Relaxed point defects in PtMgSc2Au4O8 (C2/m)

Each is one defect in a periodic cell, named by the atoms that it adds and removes. Nearby atoms may have rearranged, and its site needn't be the most stable one. Unless it was free, the lattice is the bulk crystal's, which may come from another functional.

One O vacancy (Au20Mg5O39Pt5Sc10), loosely relaxed in r2SCAN:
79
Lattice="7.26 -3.1904 -6.0975 9.1025 0 6.1308 -5.4542 -9.5712 -0.0111" pbc="T T T"
Sc 4.538 -7.97 -6.092
O 3.582 -9.554 -5.107
O 6.406 -4.759 -5.092
Au 6.389 -10.921 -3.648
Au 0.893 -11.24 -3.084
Au 3.683 -9.581 -3.079
Au 9.12 -6.381 -3.068
Au 3.664 -3.175 -3.12
Au 6.361 -7.983 -3.005
Au 0.88 -7.901 -2.966
Au 3.583 -6.391 -2.983
Au 6.359 -4.748 -3.045
Au 9.059 -3.19 -3.005
O 6.307 -11.105 -1.153
O 3.704 -9.57 -1.032
O 6.337 -7.998 -0.971
O 11.765 -7.953 -0.973
O -1.775 -6.421 -0.953
O 9.137 -6.4 -1.004
O 0.88 -4.779 -1.042
O 6.316 -4.786 -1
O 11.774 -4.835 -1.004
O 3.7 -3.19 -1.049
O 9.099 -3.213 -0.973
O 14.594 -3.201 -1.029
O 6.344 -1.675 -1.03
O 0.874 -1.553 -1.025
O -1.772 -9.51 -0.885
O 9.099 -9.526 -0.931
O 0.815 -7.979 -0.9
O 3.638 -6.412 -0.941
Sc 8.115 -11.154 -0.106
Mg 10.927 -3.171 -0.059
Mg 0.057 -9.664 -0.046
Pt 5.479 -9.592 -0.013
Sc -2.79 -7.958 0.029
Mg 5.449 -6.388 0.045
Pt 10.908 -6.38 0.035
Sc 2.688 -4.791 -0.041
Sc 8.189 -4.799 0.031
Mg 0.011 -3.2 -0.023
Pt 5.461 -3.217 0.008
Pt 16.35 -3.19 0.031
Sc 2.734 -1.602 0.008
Sc 8.21 -1.618 0.001
Mg 10.881 -9.557 0.06
Sc 2.723 -7.981 0.055
Sc 8.181 -7.972 0.107
Sc 13.632 -4.782 0.052
Pt -0.056 -6.444 0.175
O 4.62 -11.152 0.998
O 10.007 -11.206 1.013
O -3.708 -9.583 1.035
O 1.817 -9.616 0.978
O 4.612 -8.042 1.043
O 7.264 -6.364 1.043
O 4.581 -4.756 1.031
O 10.064 -4.798 1.026
O 1.827 -3.18 0.984
O 12.713 -3.163 0.962
O 4.614 -1.641 1.017
O 7.224 -9.602 1.08
O 10.055 -7.923 1.102
O 1.783 -6.372 1.089
O 12.669 -6.374 1.087
O -0.867 -4.772 1.056
O 7.228 -3.2 1.057
Au 1.843 -9.583 3.011
Au 4.568 -8.039 3.08
Au 1.814 -6.357 3.137
Au 7.331 -6.383 3.098
Au 10.024 -4.803 3.068
Au 4.548 -4.735 3.076
Au 7.245 -3.201 3.117
Au 4.554 -1.659 3.056
Au 10.027 -1.544 3.058
Au 7.262 -9.558 3.165
O 4.508 -7.993 5.124
O 7.28 -3.191 5.159

One O vacancy (Au20Mg5O39Pt5Sc10, charge -2), loosely relaxed in r2SCAN:
79
Lattice="7.26 -3.1904 -6.0975 9.1025 0 6.1308 -5.4542 -9.5712 -0.0111" pbc="T T T"
O 3.6 -9.505 -5.108
O 6.43 -4.744 -5.116
Au 9.427 -3.174 -3.6
Au 0.924 -11.24 -3.085
Au 3.668 -9.566 -3.074
Au 9.108 -6.393 -3.062
Au 6.378 -4.739 -3.081
Au 3.646 -3.163 -3.057
Au 6.354 -11.07 -3.013
Au 6.356 -8.005 -3.028
Au 0.903 -7.939 -3.041
Au 3.599 -6.387 -3.019
O 14.118 -3.181 -1.18
O 6.284 -11.095 -0.958
O 3.704 -9.548 -1.023
O 6.32 -8.002 -0.973
O 11.759 -7.963 -0.997
O 0.863 -7.942 -1.007
O -1.771 -6.423 -1.009
O 3.645 -6.402 -0.973
O 9.137 -6.423 -1.008
O 11.745 -4.859 -0.967
O 0.856 -4.783 -1.033
O 6.315 -4.793 -1.042
O 9.096 -3.2 -0.964
O 3.677 -3.136 -1.003
O 0.956 -1.588 -0.987
O 6.307 -1.63 -1.039
O -1.881 -9.567 -0.868
O 9.083 -9.557 -0.937
Sc 2.732 -4.773 -0.068
Sc 8.205 -4.757 -0.076
Sc 8.207 -1.642 -0.078
Sc 8.2 -11.211 -0.001
Pt -5.294 -9.57 0.027
Mg -0.018 -9.579 -0.008
Mg 10.905 -9.585 0.021
Pt 0.009 -6.366 -0.002
Mg 5.461 -6.375 0.021
Pt 10.905 -6.403 0.036
Sc 13.661 -4.736 -0.004
Mg 0.004 -3.173 -0.008
Pt 5.465 -3.2 -0.014
Mg 10.892 -3.192 0.01
Pt 5.448 -9.557 0.056
Sc 2.724 -7.981 0.055
Sc 8.165 -7.989 0.1
Sc -2.769 -7.992 0.179
Sc 2.679 -1.566 0.193
O 1.816 -9.601 0.911
O 10.08 -11.212 1.012
O 4.569 -11.117 1.048
O -0.801 -7.904 1.024
O 7.268 -6.354 1.007
O 1.78 -6.349 1.043
O -0.867 -4.804 1.016
O 4.586 -4.755 1.004
O 10.046 -4.838 1.032
O 1.797 -3.25 0.999
O 7.225 -3.205 1.03
O 12.698 -3.195 1.046
O 4.65 -1.668 1.019
O 7.207 -9.582 1.118
O 4.583 -7.973 1.065
O 10.049 -7.975 1.055
O 12.678 -6.384 1.056
Au 1.673 -9.58 2.925
Au 4.562 -8.015 3.11
Au 1.786 -6.362 3.113
Au 7.31 -6.391 3.054
Au 4.542 -4.754 3.053
Au 10 -4.83 3.062
Au 7.244 -3.194 3.088
Au 4.535 -1.689 3.078
Au 10.008 -1.521 3.103
Au 7.202 -9.571 3.2
O 4.602 -7.974 5.145
O 7.304 -3.189 5.135
Sc 6.382 -4.778 6.082

One O vacancy (Au20Mg5O39Pt5Sc10, charge -1, atomic moments summing to 0.9 μB), relaxed in r2SCAN:
79
Lattice="7.26 -3.1904 -6.0975 9.1025 0 6.1308 -5.4542 -9.5712 -0.0111" pbc="T T T"
Pt 7.423 -3.19 -5.984
O 3.612 -9.521 -5.107
O 6.425 -4.75 -5.081
Au 9.299 -3.176 -3.672
Au 0.911 -11.233 -3.055
Au 3.665 -9.577 -3.075
Au 9.107 -6.384 -3.063
Au 3.645 -3.173 -3.069
Au 6.32 -11.103 -3.025
Au 6.359 -8.022 -3.021
Au 0.904 -7.927 -3.036
Au 3.595 -6.384 -3.006
Au 6.364 -4.737 -3.049
O 14.295 -3.178 -1.126
O 6.288 -11.114 -0.978
O 3.703 -9.559 -1.027
O 6.323 -8.011 -0.974
O 11.768 -7.951 -0.989
O 0.861 -7.939 -0.999
O -1.766 -6.395 -1.016
O 3.646 -6.405 -0.96
O 9.142 -6.414 -1.013
O 0.854 -4.798 -1.018
O 6.302 -4.778 -1.016
O 11.748 -4.835 -0.982
O 3.678 -3.163 -1.009
O 9.088 -3.196 -0.979
O 0.934 -1.574 -0.969
O 6.299 -1.636 -1.014
O -1.867 -9.57 -0.883
O 9.092 -9.558 -0.929
Sc 8.207 -4.755 -0.07
Sc 8.207 -1.643 -0.064
Sc 8.202 -11.201 0.002
Mg -0.006 -9.58 0.002
Pt 5.45 -9.568 0.048
Mg 10.909 -9.577 0.034
Pt 0.009 -6.369 0.012
Mg 5.461 -6.383 0.031
Pt 10.907 -6.387 0.033
Sc 2.73 -4.792 -0.036
Sc 13.662 -4.735 0
Mg 0.005 -3.176 0.007
Pt 5.459 -3.203 0.009
Mg 10.885 -3.189 0.014
Sc -2.736 -7.955 0.09
Sc 2.729 -7.992 0.054
Sc 8.172 -7.982 0.097
Sc 2.709 -1.604 0.112
O 1.815 -9.6 0.935
O 10.076 -11.201 1.045
O -0.819 -7.923 1.026
O 7.271 -6.355 1.003
O -0.86 -4.808 1.029
O 4.586 -4.759 1.024
O 10.045 -4.828 1.037
O 1.807 -3.238 1
O 7.221 -3.203 1.045
O 12.702 -3.19 1.031
O 4.631 -1.651 1.027
O 4.574 -11.123 1.052
O 7.209 -9.584 1.107
O 4.592 -7.995 1.068
O 10.06 -7.954 1.057
O 1.774 -6.366 1.059
O 12.675 -6.367 1.066
Au 1.728 -9.578 2.958
Au 7.308 -6.386 3.046
Au 4.554 -8.038 3.116
Au 1.781 -6.374 3.125
Au 9.999 -4.835 3.072
Au 4.543 -4.746 3.067
Au 7.238 -3.188 3.103
Au 4.512 -1.656 3.071
Au 10 -1.522 3.11
Au 7.206 -9.576 3.182
O 7.305 -3.185 5.149
O 4.58 -7.988 5.162
Sc 6.379 -4.76 6.118

One O vacancy (Au20Mg5O39Pt5Sc10, charge +2), loosely relaxed in r2SCAN:
79
Lattice="7.26 -3.1904 -6.0975 9.1025 0 6.1308 -5.4542 -9.5712 -0.0111" pbc="T T T"
Pt 7.24 -3.19 -6.065
O 3.607 -9.555 -5.149
O 6.423 -4.758 -5.027
Au 3.642 -9.572 -3.112
Au 6.361 -8.064 -3.054
Au 9.126 -6.364 -3.051
Au 0.921 -11.167 -3.012
Au 6.404 -11.173 -3.049
Au 0.904 -7.963 -3.045
Au 3.62 -6.341 -3.026
Au 6.391 -4.708 -2.988
Au 3.667 -3.172 -3.036
Au 9.089 -3.235 -3.002
O 6.311 -11.155 -0.998
O -1.921 -9.562 -1.039
O 3.641 -9.576 -1.03
O 9.091 -9.607 -0.973
O 0.878 -8.034 -0.965
O 6.287 -8.011 -1.017
O 11.756 -7.941 -0.998
O -1.742 -6.396 -1.035
O 9.146 -6.361 -0.999
O 3.703 -6.253 -0.987
O 0.897 -4.847 -0.97
O 11.811 -4.82 -0.978
O 9.17 -3.327 -0.967
O 3.701 -3.182 -0.98
O 14.595 -3.198 -0.953
O 0.81 -1.553 -1.033
O 6.371 -4.703 -0.947
O 6.33 -1.531 -0.93
Sc 2.821 -7.83 -0.242
Sc 8.281 -1.751 -0.235
Mg -0.169 -9.564 -0.135
Sc 8.192 -11.199 0.04
Pt 5.432 -9.577 -0.003
Mg 10.892 -9.57 0.02
Sc -2.783 -7.959 -0.011
Sc 8.183 -8.001 -0.048
Pt 0.017 -6.418 0.013
Pt 10.919 -6.383 0.031
Mg 5.491 -6.347 0.023
Mg -0.011 -3.195 0.009
Pt 5.477 -3.143 0.048
Sc 2.672 -1.58 -0.017
Sc 13.663 -4.769 0.079
Sc 2.731 -4.731 0.13
Mg 10.954 -3.224 0.065
Sc 8.198 -4.837 0.17
O 4.52 -11.121 0.993
O -3.678 -9.558 1.044
O 7.182 -9.565 1.027
O -0.856 -7.988 1.001
O 4.523 -8.021 0.986
O 10.031 -7.94 1.038
O 1.801 -6.466 1.027
O 7.258 -6.439 1.012
O -0.844 -4.859 1.008
O 4.643 -4.717 1.048
O 1.788 -3.153 1.006
O 4.593 -1.568 1.024
O 10.06 -11.189 1.08
O 12.685 -6.405 1.067
O 10.089 -4.827 1.09
O 12.713 -3.184 1.06
O 7.267 -3.096 1.051
Au 1.85 -9.566 2.807
Au 4.427 -8.076 3.03
Au 7.32 -6.401 3.048
Au 9.88 -1.494 3.046
Au 7.148 -9.567 3.063
Au 1.801 -6.516 3.083
Au 10.03 -4.865 3.126
Au 4.571 -4.695 3.078
Au 7.27 -3.063 3.11
Au 4.625 -1.587 3.07
O 4.46 -8.02 5.083
O 7.298 -3.171 5.152
Sc 6.382 -4.78 6.086

One O vacancy (Au20Mg5O39Pt5Sc10, charge +1, atomic moments summing to 0.8 μB), relaxed in r2SCAN:
79
Lattice="7.26 -3.1904 -6.0975 9.1025 0 6.1308 -5.4542 -9.5712 -0.0111" pbc="T T T"
Sc 4.527 -7.967 -6.09
O 3.606 -9.562 -5.11
O 6.399 -4.76 -5.062
Au 3.632 -9.57 -3.06
Au 9.121 -6.384 -3.068
Au 3.681 -3.175 -3.084
Au 0.921 -11.172 -3.012
Au 6.377 -11.149 -3.044
Au 6.362 -8.055 -3.039
Au 0.921 -7.964 -3.014
Au 3.604 -6.374 -3.008
Au 6.364 -4.715 -3.024
Au 9.057 -3.194 -2.983
O 6.307 -11.148 -1.005
O -1.888 -9.561 -1.006
O 3.636 -9.568 -0.972
O 9.107 -9.574 -0.961
O 6.314 -8.012 -1.002
O 11.767 -7.948 -0.99
O -1.762 -6.393 -1.026
O 3.663 -6.358 -0.956
O 9.147 -6.39 -1.012
O 0.868 -4.839 -0.994
O 11.775 -4.825 -0.991
O 6.334 -4.724 -0.981
O 3.695 -3.165 -1.021
O 14.61 -3.197 -1.046
O 0.818 -1.559 -1.021
O 0.893 -8.013 -0.937
O 9.127 -3.225 -0.938
O 6.346 -1.547 -0.924
Mg -0.125 -9.565 -0.062
Sc 8.215 -11.212 -0.041
Pt 5.459 -9.577 0.012
Mg 10.899 -9.567 0.04
Sc -2.777 -7.963 0.004
Sc 8.189 -8.001 0.023
Sc 2.791 -7.89 -0.02
Pt 0.004 -6.401 0.019
Mg 5.484 -6.36 0.016
Pt 10.917 -6.385 0.032
Sc 13.67 -4.757 -0.023
Sc 2.731 -4.744 0.029
Mg -0.012 -3.198 0.009
Pt 5.461 -3.161 0.03
Pt 16.331 -3.189 0.047
Sc 8.248 -1.686 -0.032
Sc 2.678 -1.58 0.004
Sc 8.195 -4.825 0.065
Mg 10.948 -3.213 0.053
O 4.608 -11.145 1.022
O 7.217 -9.596 1.038
O -0.873 -7.963 1.013
O 4.619 -7.997 1.022
O 1.775 -6.378 1.048
O 7.27 -6.4 1.007
O -0.854 -4.84 1.019
O 4.61 -4.732 1.027
O 1.799 -3.18 0.986
O 12.743 -3.193 1.009
O 4.58 -1.597 1.023
O 10.042 -11.192 1.068
O -3.702 -9.564 1.052
O 10.049 -7.94 1.063
O 12.682 -6.369 1.072
O 10.066 -4.825 1.062
O 7.232 -3.179 1.061
Au 1.965 -9.55 2.474
Au 7.317 -6.396 3.05
Au 7.194 -9.582 3.087
Au 4.494 -8.046 3.059
Au 1.796 -6.44 3.1
Au 10.012 -4.862 3.1
Au 4.56 -4.715 3.07
Au 7.253 -3.143 3.114
Au 4.576 -1.623 3.066
Au 9.941 -1.523 3.068
O 4.47 -8.007 5.105
O 7.298 -3.205 5.15

One O vacancy (Au20Mg5O39Pt5Sc10), loosely relaxed in HSE06:
79
Lattice="7.26 -3.1904 -6.0975 9.1025 0 6.1308 -5.4542 -9.5712 -0.0111" pbc="T T T"
Sc 4.54 -7.973 -6.084
O 3.594 -9.57 -5.108
O 6.402 -4.733 -5.096
Au 6.411 -10.907 -3.624
Au 0.897 -11.255 -3.08
Au 3.682 -9.586 -3.08
Au 9.122 -6.379 -3.062
Au 3.665 -3.181 -3.108
Au 6.362 -7.993 -3.006
Au 0.882 -7.899 -2.971
Au 3.584 -6.389 -2.986
Au 6.357 -4.747 -3.046
Au 9.067 -3.187 -3.01
O 6.313 -11.083 -1.104
O 3.716 -9.572 -1.029
O 6.33 -8.018 -0.973
O 11.767 -7.932 -0.968
O 9.156 -6.397 -0.996
O 11.77 -4.855 -0.999
O 0.895 -4.771 -1.046
O 6.315 -4.759 -0.999
O 3.716 -3.189 -1.034
O 9.098 -3.212 -0.977
O 14.607 -3.197 -1.024
O 6.349 -1.699 -1.027
O 0.874 -1.53 -1.019
O -1.779 -9.518 -0.898
O 9.091 -9.535 -0.936
O 0.81 -7.965 -0.901
O -1.764 -6.422 -0.948
O 3.625 -6.405 -0.945
Sc 8.124 -11.156 -0.078
Mg 0.059 -9.674 -0.067
Pt 5.472 -9.585 -0.005
Sc -2.809 -7.963 -0.015
Sc 2.718 -7.979 0.047
Mg 5.446 -6.385 0.041
Pt 10.909 -6.381 0.038
Sc 2.685 -4.789 -0.03
Sc 8.189 -4.798 0.029
Sc 13.631 -4.784 0.045
Mg 0.011 -3.199 -0.02
Pt 5.463 -3.215 0.009
Mg 10.925 -3.177 -0.042
Pt 16.347 -3.19 0.028
Sc 2.731 -1.602 0.014
Sc 8.214 -1.62 0.003
Mg 10.881 -9.556 0.057
Sc 8.179 -7.972 0.092
Pt -0.047 -6.435 0.163
O 10.019 -11.227 1.014
O 4.617 -11.132 1
O -3.721 -9.574 1.025
O 1.819 -9.616 0.976
O 4.6 -8.052 1.038
O 7.272 -6.367 1.041
O 10.058 -4.828 1.028
O 4.585 -4.732 1.03
O 1.832 -3.174 0.994
O 7.214 -3.203 1.05
O 12.722 -3.174 0.975
O 4.616 -1.658 1.012
O 7.207 -9.592 1.069
O 10.051 -7.903 1.093
O 1.77 -6.375 1.088
O 12.656 -6.375 1.08
O -0.867 -4.795 1.057
Au 1.847 -9.589 3.009
Au 4.56 -8.038 3.07
Au 1.807 -6.357 3.134
Au 7.327 -6.385 3.097
Au 10.031 -4.802 3.069
Au 4.551 -4.727 3.078
Au 7.249 -3.207 3.115
Au 4.555 -1.665 3.056
Au 10.027 -1.54 3.062
Au 7.259 -9.559 3.156
O 4.492 -8.017 5.113
O 7.273 -3.195 5.158

One O vacancy (Au20Mg5O39Pt5Sc10, charge -1, atomic moments summing to 0.9 μB), relaxed in HSE06:
79
Lattice="7.26 -3.1904 -6.0975 9.1025 0 6.1308 -5.4542 -9.5712 -0.0111" pbc="T T T"
O 3.596 -9.556 -5.107
O 6.4 -4.737 -5.092
Au 0.905 -11.238 -3.063
Au 3.701 -9.59 -3.073
Au 9.126 -6.372 -3.056
Au 3.684 -3.179 -3.088
Au 6.357 -8.05 -3.019
Au 0.885 -7.907 -2.995
Au 3.584 -6.391 -2.997
Au 6.365 -4.744 -3.046
Au 9.085 -3.174 -3.003
O 0.99 -4.588 -1.114
O 6.314 -11.088 -0.997
O 3.722 -9.573 -1.014
O 6.324 -8.034 -0.974
O 11.772 -7.933 -0.975
O -1.794 -6.434 -0.989
O 3.622 -6.4 -0.957
O 9.158 -6.396 -0.998
O 6.322 -4.766 -1.002
O 11.775 -4.846 -0.993
O 3.728 -3.183 -1.021
O 9.1 -3.202 -0.963
O 14.592 -3.189 -1.016
O 6.344 -1.684 -1.01
O 0.867 -1.512 -1.003
O -1.785 -9.527 -0.9
O 9.085 -9.547 -0.941
O 0.822 -7.995 -0.939
Pt 10.886 -12.753 0.026
Sc 8.119 -11.158 -0.049
Mg 0.041 -9.65 -0.017
Pt 5.467 -9.582 0.031
Mg 10.889 -9.562 0.048
Sc -2.768 -7.963 0.036
Sc 2.707 -7.97 0.041
Mg 5.44 -6.387 0.031
Pt 10.914 -6.383 0.026
Sc -2.7 -4.797 0.005
Sc 2.665 -4.786 -0.032
Sc 8.188 -4.793 0.021
Sc 13.634 -4.787 0.045
Mg 0.017 -3.195 -0.02
Pt 5.469 -3.216 0.009
Mg 10.93 -3.167 -0.017
Sc 2.73 -1.598 0.017
Sc 8.212 -1.608 0.004
Sc 8.175 -7.978 0.071
Pt -0.059 -6.466 0.119
O 10.022 -11.214 1.031
O 4.601 -11.124 1.033
O -3.74 -9.58 1.024
O 1.832 -9.61 0.982
O 4.583 -8.021 1.048
O 7.274 -6.37 1.021
O -0.865 -4.815 1.04
O 10.058 -4.83 1.003
O 4.592 -4.732 1.023
O 1.834 -3.162 1.013
O 12.735 -3.195 1.002
O 4.619 -1.676 1.012
O 7.211 -9.576 1.09
O 10.05 -7.904 1.073
O 1.763 -6.383 1.072
O 12.659 -6.383 1.069
O 7.222 -3.203 1.052
Au -0.968 -8.043 2.346
Au 1.831 -9.573 3.016
Au 10.064 -4.723 3.031
Au 4.546 -8.02 3.085
Au 1.78 -6.376 3.121
Au 7.314 -6.388 3.072
Au 4.552 -4.717 3.07
Au 7.252 -3.198 3.116
Au 4.562 -1.632 3.059
Au 10.011 -1.52 3.086
Au 7.259 -9.552 3.167
O 4.499 -8.02 5.13
O 7.277 -3.193 5.156

One O vacancy (Au20Mg5O39Pt5Sc10, charge -2), loosely relaxed in HSE06:
79
Lattice="7.26 -3.1904 -6.0975 9.1025 0 6.1308 -5.4542 -9.5712 -0.0111" pbc="T T T"
O 3.606 -9.542 -5.1
O 6.396 -4.731 -5.099
Au 0.914 -11.228 -3.054
Au 3.72 -9.597 -3.064
Au 6.373 -4.752 -3.055
Au 3.703 -3.179 -3.082
Au 6.359 -8.059 -3.038
Au 0.884 -7.935 -3.008
Au 3.582 -6.398 -3.003
Au 9.133 -6.37 -3.048
Au 9.084 -3.183 -2.988
O 1.105 -4.378 -1.187
O 6.314 -11.082 -0.953
O 3.72 -9.571 -1.003
O 9.083 -9.554 -0.953
O 0.816 -8.025 -0.963
O 6.319 -8.035 -0.981
O 11.776 -7.936 -0.98
O -1.825 -6.451 -1.016
O 3.613 -6.397 -0.966
O 9.165 -6.4 -0.994
O 11.773 -4.857 -0.977
O 6.33 -4.784 -1.013
O 3.743 -3.175 -1.02
O 14.57 -3.178 -1.016
O 6.341 -1.675 -1
O 0.862 -1.485 -1
O -1.79 -9.526 -0.892
O 9.091 -3.199 -0.937
Pt 10.882 -12.739 0.021
Sc 8.121 -11.156 -0.032
Mg 0.024 -9.638 0.034
Pt 5.461 -9.572 0.043
Mg 10.903 -9.567 0.039
Sc 2.684 -7.959 0.033
Mg 5.431 -6.388 0.021
Pt 10.919 -6.396 0.039
Sc -2.681 -4.807 -0.009
Sc 2.645 -4.777 -0.04
Sc 8.181 -4.793 0.017
Sc 13.635 -4.788 0.04
Mg 0.024 -3.179 -0.026
Pt 5.474 -3.222 0.001
Mg 10.928 -3.165 -0.01
Sc 2.727 -1.594 0.016
Sc 8.204 -1.604 0.01
Sc -2.713 -7.963 0.118
Sc 8.175 -7.982 0.054
Pt -0.077 -6.479 0.064
O 10.022 -11.197 1.039
O 4.597 -11.112 1.044
O -3.764 -9.585 1.023
O 1.837 -9.605 0.984
O 1.741 -6.382 1.048
O 7.272 -6.378 1.011
O -0.858 -4.816 1.014
O 10.053 -4.84 0.986
O 4.592 -4.735 1.012
O 12.738 -3.201 1.01
O 1.834 -3.148 1.029
O 4.621 -1.705 1.004
O 7.21 -9.564 1.099
O 4.567 -8.004 1.051
O 10.044 -7.925 1.064
O 12.668 -6.392 1.064
O 7.224 -3.208 1.056
Au -1.05 -8.274 2.437
Au 1.805 -9.561 3.018
Au 10.104 -4.663 2.997
Au 4.545 -8.015 3.096
Au 1.764 -6.386 3.101
Au 7.307 -6.404 3.057
Au 4.557 -4.727 3.062
Au 7.257 -3.202 3.115
Au 4.565 -1.628 3.066
Au 10.004 -1.502 3.093
Au 7.262 -9.551 3.178
O 4.52 -8.014 5.145
O 7.282 -3.187 5.152
